Relaxed crystal structures

Y2Sc2C3 (I213), relaxed in r2SCAN+rVV10:
{"group": "I2_13", "cell": {"a": 7.626}, "sites": [["Sc", "8a", 0.0358, 0.0358, 0.0358], ["Y", "8a", 0.294, 0.294, 0.294], ["C", "12b", 0.3996, 0, 0.25]]}

Lu2Sc2C3 (I213), relaxed in r2SCAN+rVV10:
{"group": "I2_13", "cell": {"a": 7.399}, "sites": [["Sc", "8a", 0.0448, 0.0448, 0.0448], ["Lu", "8a", 0.2983, 0.2983, 0.2983], ["C", "12b", 0.385, 0, 0.25]]}

Lu2Y2C3 (I213), relaxed in r2SCAN+rVV10:
{"group": "I2_13", "cell": {"a": 7.72}, "sites": [["Lu", "8a", 0.044, 0.044, 0.044], ["Y", "8a", 0.2968, 0.2968, 0.2968], ["C", "12b", 0.3843, 0, 0.25]]}

Th2Mg2C3 (I213), relaxed in r2SCAN+rVV10:
{"group": "I2_13", "cell": {"a": 7.928}, "sites": [["Mg", "8a", 0.0167, 0.0167, 0.0167], ["Th", "8a", 0.2792, 0.2792, 0.2792], ["C", "12b", 0.4135, 0, 0.25]]}

YSc3C3 (P213), relaxed in r2SCAN+rVV10:
{"group": "P2_13", "cell": {"a": 7.381}, "sites": [["Sc", "4a", 0.0467, 0.0467, 0.0467], ["Sc", "4a", 0.546, 0.546, 0.546], ["Y", "4a", 0.3029, 0.3029, 0.3029], ["Sc", "4a", 0.7935, 0.7935, 0.7935], ["C", "12b", 0.3794, -0.008, 0.2498]]}

YSc7C6 (R3), relaxed in r2SCAN+rVV10:
{"group": "R3", "cell": {"a": 10.322, "c": 6.271}, "sites": [["Sc", "3a", 0, 0, 0.096], ["Y", "3a", 0, 0, 0.6081], ["Sc", "9b", 0.8664, 0.23, 0.6275], ["Sc", "9b", 0.0259, 0.5618, 0.4616], ["C", "9b", 0.8244, 0.0384, 0.4136], ["C", "9b", 0.1629, 0.4591, 0.5837]]}

Sc4C3 (R-3m), relaxed in r2SCAN+rVV10:
{"group": "R-3m", "cell": {"a": 3.523, "c": 28.121}, "sites": [["Sc", "6c", 0, 0, 0.1251], ["Sc", "6c", 0, 0, 0.3758], ["C", "3a", 0, 0, 0], ["C", "6c", 0, 0, 0.2327]]}

Sc4C3 (Cmmm), relaxed in r2SCAN+rVV10:
{"group": "Cmmm", "cell": {"a": 9.42, "b": 6.657, "c": 3.32}, "sites": [["Sc", "4g", 0.2615, 0, 0], ["Sc", "4j", 0, 0.2753, 0.5], ["C", "2b", 0.5, 0, 0], ["C", "4f", 0.25, 0.25, 0.5]]}
